Relaxed structures from a DFT study of one impact of a neutral 25 eV Ar atom on Si(100)-(2×1), with one H on each dimer atom; incident along the normal, on a line that passes 0.35 Å from H 1.4 Å above the top and 0.28 Å from Si at the top

They can include metastable forms, forms that only their symmetry keeps from distorting, and reference structures, such as a clean host or a free molecule. Many lattices were held, and may come from another functional. Learned potentials proposed many of the starting structures, and made any amorphous part.

A slab after an impact (48 H and 144 Si atoms), relaxed in r2SCAN with the first 64 atoms held:
192
Lattice="10.8715 10.8715 0 -10.8715 10.8715 0 0 0 27.1" pbc="T T F"
H 0.806 0.806 2.006
H 1.912 1.912 2.006
H -1.914 3.522 2
H 3.524 3.524 2.006
H -0.804 4.632 2
H 4.63 4.63 2.006
H -4.63 6.241 2.006
H 0.804 6.239 2
H 6.242 6.242 2.006
H -3.524 7.348 2.006
H 7.348 7.348 2.006
H 1.914 7.35 2
H -7.35 8.957 2
H -1.912 8.959 2.006
H 3.522 8.957 2
H 8.959 8.959 2.006
H -6.239 10.068 2
H -0.806 10.066 2.006
H 4.632 10.068 2
H 10.066 10.066 2.006
H -4.632 11.675 2
H 0.806 11.677 2.006
H 6.239 11.675 2
H -3.522 12.786 2
H 1.912 12.784 2.006
H 7.35 12.786 2
H -1.914 14.393 2
H 3.524 14.395 2.006
H -0.804 15.504 2
H 4.63 15.502 2.006
H 0.804 17.111 2
H 1.914 18.222 2
Si 0 0 2.928
Si -2.718 2.718 2.928
Si 2.718 2.718 2.928
Si -5.436 5.436 2.928
Si 0 5.436 2.928
Si 5.436 5.436 2.928
Si -8.154 8.154 2.928
Si -2.718 8.154 2.928
Si 2.718 8.154 2.928
Si 8.154 8.154 2.928
Si -5.436 10.872 2.928
Si 0 10.872 2.928
Si 5.436 10.872 2.928
Si -2.718 13.589 2.928
Si 2.718 13.589 2.928
Si 0 16.307 2.928
Si -1.359 1.359 4.287
Si -4.077 4.077 4.287
Si 1.359 4.077 4.287
Si -6.795 6.795 4.287
Si -1.359 6.795 4.287
Si 4.077 6.795 4.287
Si -9.513 9.513 4.287
Si -4.077 9.513 4.287
Si 1.359 9.513 4.287
Si 6.795 9.513 4.287
Si -6.795 12.231 4.287
Si -1.359 12.231 4.287
Si 4.077 12.231 4.287
Si -4.077 14.948 4.287
Si 1.359 14.948 4.287
Si -1.359 17.666 4.287
Si -2.697 5.405 5.608
Si 0.025 8.137 5.612
Si -8.154 10.872 5.627
Si 2.717 10.874 5.629
Si -5.439 13.593 5.626
Si 5.433 13.591 5.629
Si -2.722 16.311 5.627
Si -0.004 19.029 5.626
Si 0.007 2.711 5.66
Si 2.724 5.431 5.658
Si -5.435 8.163 5.659
Si 5.433 8.156 5.66
Si -2.73 10.875 5.659
Si 8.151 10.875 5.659
Si -0.005 13.594 5.661
Si 2.713 16.312 5.662
Si -1.37 4.082 7.009
Si -4.077 6.721 6.953
Si 1.353 6.81 7.007
Si -6.824 9.527 7.011
Si -1.292 9.518 6.959
Si 4.056 9.533 7.001
Si -9.493 12.212 7.009
Si 1.374 12.219 6.998
Si -4.094 12.263 7.009
Si 6.772 12.251 7.001
Si -6.777 14.932 7.009
Si 4.089 14.933 7.001
Si -1.383 14.971 7.001
Si -4.064 17.65 7.003
Si 1.333 17.687 7.001
Si -1.343 20.371 7.001
Si -2.485 7.921 8.178
Si -5.56 10.997 8.35
Si 2.716 2.721 8.367
Si -0.021 5.462 8.361
Si 2.692 8.187 8.365
Si 0.039 10.847 8.372
Si 5.402 10.903 8.359
Si -2.764 13.641 8.37
Si 2.744 13.562 8.361
Si 8.118 13.617 8.362
Si -5.414 16.287 8.366
Si -0.038 16.341 8.361
Si 5.462 16.271 8.373
Si -2.692 18.999 8.356
Si 2.665 19.067 8.368
Si 0.019 21.721 8.364
H -3.573 8.921 8.722
Si -1.361 1.372 9.63
Si 4.067 6.795 9.635
Si 6.793 9.517 9.619
Si -1.363 12.248 9.609
Si 1.354 14.952 9.617
Si 4.06 17.672 9.611
Si 1.349 4.091 9.653
Si -9.522 9.535 9.826
Si 1.362 9.514 9.816
Si -4.314 9.749 9.844
Si 4.074 12.235 9.809
Si -6.853 12.289 9.849
Si 6.795 14.946 9.817
Si -4.1 14.957 9.831
Si -1.365 17.672 9.808
Si -1.33 6.765 9.864
Si 5.434 8.159 10.932
Si 8.15 10.877 10.932
Si -0.002 13.594 10.939
Si 2.711 16.31 10.938
Si 0.006 2.71 10.956
Si 2.73 5.426 10.964
Si -5.495 8.133 10.996
Si -2.691 10.924 10.989
Si -2.719 5.412 11.232
Si 0.024 8.154 11.232
Si -8.202 10.915 11.243
Si 2.722 10.872 11.21
Si -5.482 13.636 11.247
Si 5.434 13.586 11.21
Si -2.729 16.322 11.206
Si -0.014 19.037 11.204
Si -4.151 6.875 12.45
Si 6.695 6.871 12.438
Si 4.152 9.428 12.436
Si 9.433 9.61 12.438
Si 6.877 12.155 12.436
Si 1.276 12.308 12.431
Si -1.292 14.876 12.427
Si 3.995 15.03 12.43
Si 1.427 17.597 12.427
Si 1.316 1.539 12.496
Si -1.25 4 12.457
Si 3.891 4.109 12.515
Si 1.432 6.681 12.458
Si -6.758 9.464 12.469
Si -1.44 9.581 12.45
Si -4.029 12.185 12.462
Si -0.484 0.524 13.636
Si -2.206 2.21 13.644
Si 4.907 5.919 13.638
Si 3.221 7.64 13.645
Si 7.644 8.661 13.639
Si 5.943 10.363 13.639
Si -0.515 11.388 13.65
Si 2.202 14.103 13.636
Si 0.501 15.804 13.635
Si 4.914 16.822 13.648
Si 0.584 4.847 13.679
Si -3.239 8.672 13.663
Si -4.942 10.374 13.665
Si -2.215 13.095 13.659
Si 3.205 18.52 13.664
Si 2.285 3.128 13.981
H 0.077 5.353 14.997
H 5.304 5.604 15.044
H 2.854 8.038 15.037
H 8.018 8.29 15.036
H 5.568 10.741 15.035
H -0.138 11.009 15.044
H 10.719 11.005 15.039
H 8.272 13.448 15.037
H 2.578 13.729 15.032
H 0.128 16.181 15.032
H 5.295 16.444 15.042
H -2.858 8.29 15.055
H -5.304 10.744 15.065
H -2.571 13.476 15.059
H 2.821 18.868 15.064
